Relaxed structures: amorphous Al46Si24Hf19Zr11 oxide

A learned potential made each cell by melting and quenching, and DFT then relaxed it at 0 K.

A cell of the glass, with its volume free (Al16Hf7O64Si9Zr4), relaxed in r2SCAN+rVV10:
100
Lattice="10.7658 0 0 0 10.7658 0 0 0 10.7658" pbc="T T T"
O 1.563 3.938 0.034
O 7.804 8.006 0.035
Al 1.397 7.78 0.138
O 3.161 10.543 0.089
O 4.696 5.058 0.175
O 7.474 5.348 0.444
Al 2.367 2.417 0.526
O 0.828 1.378 0.631
Al 5.844 1.401 0.615
O 0.531 6.352 0.615
O 4.172 2.269 0.705
Al 8.034 3.583 0.686
Al 6.279 8.858 0.832
O 6.757 10.577 0.899
O 5.511 7.267 1.123
O 9.553 9.919 1.162
Al 9.013 8.287 1.292
O 9.88 4.209 1.391
O 1.715 8.906 1.434
O 8.655 1.957 1.487
Si 2.865 10.005 1.667
Hf 5.664 5.426 1.878
Al 10.67 5.675 2.099
Hf 10.567 2.311 2.2
O 7.07 3.945 2.244
O 4.399 9.765 2.216
O 2.015 2.895 2.351
O 9.379 6.9 2.406
O 6.059 1.433 2.48
O 7.656 8.723 2.488
Zr 8.153 0.159 2.608
O 3.916 4.962 2.742
O 2.28 0.295 2.751
O 10.073 0.592 3.167
Si 2.511 4.297 3.189
O 1.211 5.258 3.151
Al 5.016 0.23 3.324
Al 6.88 2.7 3.386
Al 7.97 7.302 3.505
O 6.568 6.25 3.708
O 8.115 1.816 4.177
O 0.231 2.579 4.225
O 6.349 10.302 4.245
O 4.136 1.29 4.39
Zr 2.077 1.514 4.367
O 2.84 3.53 4.607
O 6 3.479 4.62
Al 6.267 5.162 5.102
O 8.728 7.464 5.074
Hf 9.722 1.252 5.261
O 9.009 10.219 5.26
O 0.847 0.417 5.75
Zr 4.495 2.837 5.843
O 4.52 9.346 5.8
Si 5.968 10.121 5.831
O 4.807 5.051 6.019
O 7.736 5.149 5.988
O 10.315 5.524 6.191
Si 8.86 6.228 6.211
O 2.186 5.682 6.394
Al 8.676 8.899 6.377
O 5.667 0.837 6.484
O 2.729 1.974 6.489
O 2.068 8.807 6.675
O 7.011 9.321 6.734
Al 3.743 5.857 7.101
Si 3.608 8.88 7.064
Al 0.848 9.953 7.057
Si 0.845 5.429 7.169
O 10.119 2.011 7.349
O 8.704 7.258 7.443
O 10.143 9.097 7.446
O 4.198 7.473 7.628
O 5.12 2.904 7.827
O 7.666 1.964 7.927
Hf 1.478 2.053 7.935
Al 6.071 1.437 8.074
O 0.831 4.04 8.073
O 3.736 10.029 8.221
O 0.594 6.42 8.451
O 1.053 0.162 8.572
Si 9.065 2.087 8.64
Al 10.059 7.646 8.615
O 3.855 5.143 8.682
O 6.479 6.513 9.068
O 2.767 2.305 9.403
O 5.33 0.751 9.577
O 9.298 0.763 9.552
O 9.297 3.378 9.672
Zr 4.547 3.471 9.715
O 9.243 6.309 9.654
Si 4.291 10.218 9.706
Hf 4.588 6.811 9.829
Hf 0.081 4.811 9.986
O 0.041 8.571 9.998
Si 7.69 6.487 10.084
O 2.824 7.562 10.051
O 5.209 8.956 10.117
Hf 10.737 10.6 10.396
O 6.567 2.819 10.565

A cell of the glass, with its volume free (Al16Hf7O62Si8Zr4), relaxed in r2SCAN+rVV10:
97
Lattice="10.5827 0 0 0 10.5827 0 0 0 10.5827" pbc="T T T"
O 9.813 1.864 0.009
Al 5.856 6.84 0.083
O 2.489 9.235 0.293
Si 9.572 9.225 0.746
Al 5.665 1.824 0.798
O 5.016 3.516 0.773
O 7.369 6.503 1.113
O 5.466 8.359 1.051
O 4.264 0.847 1.191
O 8.076 9.505 1.197
Zr 2.297 0.507 1.279
O 1.795 6.741 1.289
O 9.963 7.726 1.27
O 4.688 6.068 1.424
O 8.219 3.421 1.539
Hf 8.827 5.22 1.513
Si 10.126 1.506 1.557
O 10.506 10.348 1.599
Zr 3.59 7.88 1.676
O 1.004 1.951 2.065
Al 4.74 4.582 2.294
Si 0.559 7.148 2.26
O 6.219 1.57 2.438
Hf 6.958 8.452 2.496
O 9.093 1.41 2.826
O 10.548 5.731 2.768
O 3.195 9.669 2.752
Al 4.817 0.412 2.937
Al 7.473 2.667 2.964
O 6.167 4.177 3.202
O 0.837 8.275 3.35
O 5.841 9.675 3.399
O 8.541 4.92 3.614
O 3.624 4.522 3.7
O 3.347 7.303 3.694
O 3.762 1.467 3.915
Hf 10.012 10.345 3.925
O 8.573 8.964 4.001
O 6.905 7.005 4.085
Al 6.978 5.266 4.289
Al 2.365 8.791 4.331
Al 10.048 5.245 4.519
O 1.332 10.34 4.569
O 7.505 2.576 4.725
Al 3.582 3.104 4.754
Al 2.63 0.768 5.182
Al 8.099 7.768 5.208
O 1.956 2.427 5.288
O 1.112 5.391 5.263
Hf 3.091 6.085 5.304
O 9.501 6.73 5.411
O 3.563 9.668 5.45
O 9.526 0.717 5.484
O 9.901 3.688 5.561
Al 8.896 2.265 5.755
O 1.913 7.699 5.851
O 4.899 2.663 5.96
O 6.724 4.893 6.046
Al 6.528 3.095 6.108
O 3.185 4.251 6.346
Zr 1.1 3.786 6.645
O 4.543 6.623 6.639
O 7.233 7.868 6.737
O 3.343 0.939 6.911
Zr 0.313 7.102 6.991
Si 3.992 10.025 6.987
O 7.779 2.431 7.18
O 10.055 8.933 7.178
O 5.53 10.008 7.328
Al 3.689 2.663 7.393
Hf 6.158 6.27 7.562
O 1.33 5.496 7.932
O 9.294 5.992 8.023
Al 6.784 9.078 8.015
O 2.022 2.697 8.087
O 10.172 0.921 8.227
O 3.187 9.298 8.185
Si 9.62 9.976 8.311
O 10.265 3.418 8.449
O 8.02 10.26 8.366
O 4.783 3.076 8.69
Si 9.464 4.761 9.026
O 1.233 7.75 8.983
Al 0.747 1.972 9.102
Hf 8.265 2.049 9.129
O 6.362 7.72 9.09
Si 2.613 8.505 9.421
O 8.074 4.077 9.497
O 5.534 5.428 9.464
O 9.958 9.398 9.8
Si 4.575 4.144 9.864
Hf 1.718 5.911 9.885
O 3.475 7.2 9.93
O 1.798 1.085 10.127
O 6.744 1.506 10.107
O 3.02 4.494 10.102
O 10.289 5.223 10.428

A cell of the glass, with its volume free (Al18Hf6O65Si9Zr4), relaxed in r2SCAN+rVV10:
102
Lattice="10.726 0 0 0 10.726 0 0 0 10.726" pbc="T T T"
O 2.695 3.103 0.154
O 8.2 7.719 0.617
O 3.697 0.865 0.704
Hf 5.734 0.396 0.803
O 10.533 9.249 0.753
O 2.454 8.741 0.868
Zr 10.52 0.71 1.044
O 9.429 2.245 1.016
Al 9.142 3.942 0.99
Zr 3.192 5.133 0.955
O 4.87 4.148 1.148
O 7.442 4.142 1.138
O 0.707 6.512 1.312
Si 2.847 2.046 1.407
Hf 4.387 8.16 1.406
O 7.36 10.103 1.407
Al 0.949 8.241 1.605
Si 7.625 8.565 1.832
Si 6.178 3.64 1.915
O 1.411 1.68 2.076
O 6.022 1.952 2.175
O 2.013 4.451 2.422
O 6.21 7.916 2.417
O 9.691 4.712 2.484
O 4.438 9.991 2.501
O 3.633 6.65 2.579
Al 0.599 5.352 2.711
O 3.543 2.323 2.919
O 10.204 10.701 2.997
O 8.486 8.61 3.221
O 1.083 8.29 3.302
O 6.012 3.944 3.526
Al 5.171 2.13 3.827
Al 1.907 2.003 3.856
Si 3.666 10.171 3.924
O 2.1 0.1 3.983
Al 0.636 9.771 3.996
Al 8.799 10.24 4.044
Al 9.134 5.258 4.054
O 0.271 2.601 4.216
O 0.069 5.835 4.332
O 7.732 6.2 4.282
Al 3.583 6.971 4.346
Zr 6.815 7.905 4.542
O 3.603 8.698 4.514
O 4.518 0.614 4.695
O 8.673 1.185 4.786
O 7.135 10.039 4.784
Si 9.648 2.443 5.029
O 8.657 3.784 4.968
Al 6.667 4.033 5.247
O 5.183 6.879 5.227
O 10.057 9.529 5.231
O 6.305 2.251 5.286
O 2.49 5.983 5.325
O 2.764 2.452 5.426
O 4.922 4.365 5.82
Al 7.088 0.755 5.876
Al 0.782 6.224 5.925
Hf 3.042 4.238 6.448
O 9.775 6.532 6.518
O 7.673 8.134 6.48
Al 9.737 8.31 6.49
O 2.73 10.176 6.51
O 10.193 2.25 6.595
O 1.057 7.98 6.604
O 7.042 5.176 6.715
Al 5.371 5.892 6.743
Hf 3.804 1.099 6.807
O 0.953 4.579 6.869
O 5.7 0.424 7.126
O 8.145 0.766 7.413
Si 1.972 9.068 7.425
Al 8.563 5.663 7.519
Si 10.673 3.499 7.612
O 3.872 5.679 7.754
O 3.175 2.912 7.917
O 9.597 9.258 7.915
O 9.344 4.231 8.047
O 5.602 7.341 7.959
Si 7.087 7.998 8.021
Hf 10.08 0.492 8.15
O 1.136 10.033 8.449
Al 6.814 0.293 8.518
O 3.004 8.411 8.552
O 0.622 2.449 8.662
O 8.123 6.936 8.69
O 3.411 0.751 8.769
Al 4.033 6.994 8.905
O 7.161 9.318 8.938
Al 2.302 2.179 9.349
O 10.715 7.235 9.602
O 9.426 0.15 9.904
O 6.382 1.174 9.913
Zr 9.314 8.634 9.931
O 1.979 5.528 10.024
Hf 2.79 10.103 10.077
O 1.402 0.836 10.429
Si 0.473 5.947 10.431
O 10.155 4.76 10.566
O 4.288 6.757 10.631
O 4.783 9.485 10.606

A cell of the glass, with its volume free (Al16Hf7O64Si9Zr4), relaxed in r2SCAN+rVV10:
100
Lattice="10.6736 0 0 0 10.6736 0 0 0 10.6736" pbc="T T T"
O 0.062 7.093 0.091
O 0.912 1.559 0.168
Al 0.402 8.778 0.163
O 6.086 1.822 0.334
O 3.363 0.343 0.58
O 3.488 3.098 0.597
O 4.544 5.661 0.705
Al 2.394 1.805 0.916
Hf 10.381 5.391 0.948
Al 6.547 5.836 0.931
O 5.868 10.104 1.088
Al 4.921 0.875 1.234
O 8.394 5.574 1.177
Al 4.359 7.341 1.491
O 8.084 0.097 1.736
O 1.208 8.979 1.717
O 6.415 4.325 1.928
O 6.108 7.258 1.869
O 9.729 3.647 2.023
O 1.381 4.48 2.092
O 2.654 6.77 2.315
Al 8.119 4.179 2.431
O 2.026 1.8 2.622
O 8.361 8.166 2.623
Zr 6.69 9.116 2.655
Si 1.361 7.799 2.775
O 4.405 8.691 2.819
O 4.65 1.424 2.876
O 0.102 6.773 2.901
Si 8.353 1.01 3.049
O 3.994 4.578 3.049
Si 2.536 5.203 2.975
O 7.556 2.462 3.143
O 9.945 1.155 3.189
Hf 0.345 2.789 3.282
Hf 5.455 3.265 3.405
O 8.39 5.15 3.938
Al 3.07 1.506 4.012
Zr 9.067 7.095 4.089
O 7.661 10.64 4.115
O 1.891 8.343 4.229
Al 3.581 9.033 4.278
O 2.004 5.236 4.521
O 2.855 10.579 4.739
O 4.038 2.715 4.895
O 9.909 8.814 4.889
O 1.622 2.343 5.001
O 10.006 3.21 5
O 6.245 4.213 5.01
O 7.399 8.312 5.26
O 5.472 6.68 5.387
Al 8.534 9.91 5.513
O 4.832 9.161 5.557
Hf 2.761 3.95 5.83
Hf 8.378 4.08 5.794
Hf 0.893 9.625 5.791
O 10.029 0.329 5.936
O 9.585 6.176 6.005
Si 5.65 5.25 6.121
Si 5.974 8.08 6.081
O 7.591 2.298 6.24
Zr 0.184 2.071 6.62
O 5.239 1.104 6.718
O 4.248 4.845 6.754
O 2.477 8.696 6.865
O 7.529 10.378 6.865
O 1.73 0.538 6.975
Zr 3.708 10.55 6.958
Si 6.83 1.131 7.061
O 6.962 5.228 7.114
O 1.6 3.585 7.432
Si 10.047 6.813 7.414
O 10.638 8.389 7.366
O 9.525 3.685 7.455
O 5.85 7.905 7.663
O 0.91 6.284 7.967
Al 1.564 7.991 8.165
O 8.962 6.536 8.523
O 10.357 1.622 8.582
O 6.924 1.495 8.684
Al 1.24 4.693 8.771
Al 7.526 5.612 8.756
O 4.183 10.17 8.772
Al 9.309 3.162 9.158
O 5.034 3.974 9.402
Al 5.899 8.071 9.421
O 7.736 3.986 9.474
Al 6.33 2.893 9.631
O 2.59 5.078 9.742
O 1.804 8.881 9.67
O 7.154 9.221 9.694
O 10.573 4.271 9.881
O 6.548 6.468 9.905
Si 10.332 0.989 10.091
Al 3.381 9.599 10.177
O 10.015 10.094 10.306
Hf 7.427 0.239 10.494
O 8.949 1.815 10.46
Si 3.897 4.459 10.452
O 4.383 8.193 10.544

A cell of the glass, with its volume free (Al16Hf7O62Si8Zr4), relaxed in r2SCAN+rVV10:
97
Lattice="10.6282 0 0 0 10.6282 0 0 0 10.6282" pbc="T T T"
Al 4.763 6.671 0.194
Zr 10.566 6.754 0.228
O 6.293 7.378 0.264
O 0.896 3.074 0.407
O 10.041 0.438 0.533
O 4.726 4.917 0.613
Al 2.416 8.328 0.741
Hf 3.609 0.535 1.046
Al 7.657 6.655 0.96
Si 7.116 2.108 1.105
O 8.495 2.876 1.333
O 3.694 7.309 1.464
O 5.774 2.794 1.65
Si 0.893 3.95 1.739
O 10.538 5.214 1.67
O 9.056 7.339 1.811
O 2.197 9.783 1.778
O 7.467 0.664 1.881
O 1.23 7.319 1.932
O 5.125 10.492 2.036
O 7.021 5.438 2.119
O 2.395 4.419 2.212
Al 5.509 4.476 2.19
Zr 9.665 1.443 2.256
O 2.656 1.355 2.752
O 0.413 2.904 2.901
Si 6.414 10.625 3.006
Hf 2.703 6.417 3.176
Si 1.978 10.531 3.241
O 4.495 5.334 3.445
Hf 10.209 6.73 3.352
O 0.39 10.594 3.464
O 6.887 9.253 3.638
Al 7.554 5.232 3.809
O 8.952 1.197 4.03
O 6.505 3.812 4.019
O 9.209 5.248 4.11
O 6.144 1.107 4.177
Hf 2.168 3.02 4.151
O 1.428 5.12 4.329
O 2.904 9.918 4.363
O 1.155 7.524 4.536
O 6.747 6.606 4.694
O 9.252 7.931 4.714
Si 5.802 2.552 4.759
O 4.165 2.727 4.808
O 3.814 7.356 4.796
Al 7.55 8.265 4.898
Al 10.353 0.792 5.02
Al 5.05 6.113 4.991
O 1.203 1.717 5.157
Al 3.349 8.854 5.618
Al 1.183 5.106 6.098
O 2.29 3.777 6.182
Zr 0.219 8.168 6.21
O 10.046 10.031 6.153
O 6.05 2.769 6.371
O 7.36 9.412 6.388
O 9.465 1.701 6.494
O 4.729 5.202 6.477
O 10.253 4.412 6.668
O 4.551 9.48 6.8
O 2.06 9.044 6.855
Al 8.634 0.096 7.003
Zr 3.937 3.119 6.97
O 1.698 6.38 7.169
O 6.086 7.431 7.176
Si 10.083 2.909 7.349
O 9.587 7.167 7.375
Si 6.023 9.013 7.36
O 7.265 1.025 7.708
O 3.461 1.351 7.684
Al 5.536 5.956 7.862
O 7.058 5.053 8.069
O 0.735 2.567 8.215
Hf 6.915 2.931 8.21
Hf 9.042 5.55 8.306
Hf 2.78 10.268 8.319
O 8.888 3.355 8.425
O 5.08 3.516 8.749
Al 2.479 6.171 8.743
O 6.162 9.556 8.872
O 8.957 10.336 8.852
O 0.966 10.551 8.977
O 4.278 6.46 9.052
O 2.684 4.39 9.163
Al 7.272 0.171 9.26
O 0.223 5.249 9.333
Al 1.072 3.687 9.463
Si 10.291 10.172 9.861
O 1.905 7.199 10.044
O 6.909 1.681 10.131
Al 4.032 3.707 10.165
O 8.642 6.194 10.153
O 3.305 9.656 10.212
O 10.365 8.63 10.272
O 3.581 2.108 10.585

A cell of the glass, with its volume free (Al16Hf7O62Si8Zr4), relaxed in r2SCAN+rVV10:
97
Lattice="10.5176 0 0 0 10.5176 0 0 0 10.5176" pbc="T T T"
O 3.158 6.751 0.262
O 0.133 7.535 0.337
Zr 2.309 0.624 0.435
Al 6.169 8.811 0.41
O 7.925 8.467 0.49
O 6.502 0.017 0.608
Al 5.299 1.29 0.575
O 7.447 4.288 0.633
O 4.795 4.764 0.8
O 8.498 1.737 0.882
O 0.634 1.884 1.01
O 2.989 2.505 0.984
Al 1.743 7.596 1.037
Hf 8.912 6.088 1.276
Hf 8.457 10.272 1.413
Al 3.56 5.621 1.611
Hf 1.219 3.704 1.697
O 2.389 9.14 1.7
O 4.084 0.539 1.822
Al 7.512 2.919 1.804
O 5.74 2.433 1.935
O 5.293 8.436 1.91
O 9.79 4.366 2.006
O 1.846 6.211 2.227
O 7.227 6.364 2.182
Al 3.999 2.5 2.485
Al 3.948 9.433 2.489
O 10.084 10.362 2.589
O 3.125 4.14 2.704
O 9.83 7.076 2.791
Al 5.881 7.075 2.93
O 4.274 6.348 3.081
O 7.517 9.709 3.161
O 7.965 2.933 3.476
O 1.019 4.291 3.936
Si 0.083 0.419 3.981
O 0.42 2.026 3.953
O 3.294 1.926 4.051
Zr 2.508 5.849 4.156
Zr 9.51 3.717 4.29
O 4.107 9.434 4.313
Si 9.814 6.925 4.381
O 6.025 7.591 4.577
Si 8.141 9.487 4.591
O 1.351 10.161 4.559
Al 1.98 2.98 4.75
O 9.093 5.555 4.842
O 9.227 0.234 4.982
O 9.004 8.195 4.992
O 0.831 6.936 5.077
Si 4.706 8.157 5.263
Hf 2.987 0.388 5.474
O 3.356 7.247 5.488
O 2.883 4.39 5.596
O 7.243 9.849 5.925
O 1.904 1.96 6.217
O 9.811 3.09 6.397
O 5.172 8.667 6.72
Al 8.772 0.258 6.845
O 4.282 0.608 6.997
Hf 1.696 7.532 6.983
O 2.323 9.607 7.001
O 4.873 3.181 7.221
Al 3.348 3.93 7.231
O 10.418 0.575 7.291
O 7.749 1.731 7.344
Si 6.842 8.948 7.349
O 7.134 7.363 7.544
Al 0.674 2.189 7.585
Si 8.69 3.094 7.604
O 7.823 4.396 7.727
O 8.409 9.419 7.947
O 1.726 3.564 8.022
Zr 5.65 1.649 8.073
O 0.987 6.02 8.079
O 3.317 7.517 8.135
O 0.327 8.535 8.073
Al 1.079 10.143 8.304
Al 7.439 5.929 8.429
Hf 4.046 9.481 8.415
O 6.137 10.08 8.353
O 3.382 5.069 8.684
O 9.672 2.697 8.862
Si 1.735 4.91 8.962
O 1.232 1.247 9.157
O 5.907 5.526 9.261
Al 4.246 6.581 9.359
Hf 9.398 8.285 9.47
O 2.298 9.587 9.578
O 4.257 0.745 9.696
O 8.64 6.369 9.651
O 5.157 8.148 9.682
O 5.852 2.735 9.869
Al 9.972 1.572 10.238
O 9.762 10.273 10.234
Si 5.991 4.31 10.402
O 1.272 4.643 10.467
